Relaxed point defects in NiPt3Si4 (Pm)

Each is one defect in a periodic cell, named by the atoms that it adds and removes. Nearby atoms may have rearranged, and its site needn't be the most stable one. Unless it was free, the lattice is the bulk crystal's, which may come from another functional.

One interstitial H atom (HNi4Pt12Si16), relaxed in PBEsol with the lattice free:
33
Lattice="5.4711 0 5.9103 5.4754 0 -5.8759 -16.4197 7.0786 -0.0516" pbc="T T T"
Si -6.33 5.324 -5.324
Pt -2.657 3.557 -4.712
Ni 5.525 0.013 -4.075
Si 1.749 1.784 -3.464
Si -9.03 5.324 -3.419
Si 3.795 0.033 -2.454
Si -1.678 3.535 -2.472
Pt -5.421 5.324 -1.868
Pt 0.055 1.798 -1.845
Pt -2.674 1.778 -1.109
Pt 2.799 1.79 -1.092
Pt -8.151 5.324 -1.14
Pt -2.653 5.324 -1.121
Si 0.977 0.023 -0.393
Si -4.496 3.546 -0.41
Si 0.966 3.545 -0.364
Si 6.439 0.024 -0.346
Si -6.377 5.324 0.473
Si -0.872 1.792 0.583
Si 4.601 1.777 0.6
Pt 2.802 0.014 1.194
Pt 8.288 0.012 1.215
Pt -2.672 3.554 1.177
Ni 5.543 0.015 1.839
Ni -5.423 3.556 1.784
Ni 0.07 3.553 1.822
H -5.492 5.324 2.055
Si 1.747 1.785 2.429
Si -9.184 5.324 2.404
Si 3.831 0.041 3.428
Si -1.642 3.528 3.411
Pt 0.052 1.771 4.048
Pt -5.39 5.324 4.051
